Relaxed crystal structures

SrPd4Bi2 (P42/mnm), relaxed in r2SCAN:
{"group": "P4_2/mnm", "cell": {"a": 8.326, "c": 4.332}, "sites": [["Sr", "2a", 0, 0, 0], ["Pd", "8i", 0.1422, 0.5918, 0], ["Bi", "4f", 0.2823, 0.2823, 0]]}

Pd12PbBi3 (Pmm2), relaxed in r2SCAN:
{"group": "Pmm2", "cell": {"a": 5.807, "b": 9.464, "c": 4.991}, "sites": [["Pd", "1a", 0, 0, 0], ["Pd", "1b", 0, 0.5, 0.285], ["Pd", "2e", 0.2519, 0, 0.4864], ["Pd", "2f", 0.2496, 0.5, 0.7976], ["Pd", "2h", 0.5, 0.2496, 0.6429], ["Pd", "4i", 0.2511, 0.2486, 0.1406], ["Pb", "1c", 0.5, 0, 0.9914], ["Bi", "1d", 0.5, 0.5, 0.2871], ["Bi", "2g", 0, 0.2494, 0.6411]]}

Dy4Pd3AgBi4 (P-43m), relaxed in r2SCAN:
{"group": "P-43m", "cell": {"a": 6.711}, "sites": [["Ag", "1a", 0, 0, 0], ["Pd", "3c", 0, 0.5, 0.5], ["Dy", "4e", 0.2556, 0.2556, 0.2556], ["Bi", "4e", 0.7488, 0.7488, 0.7488]]}
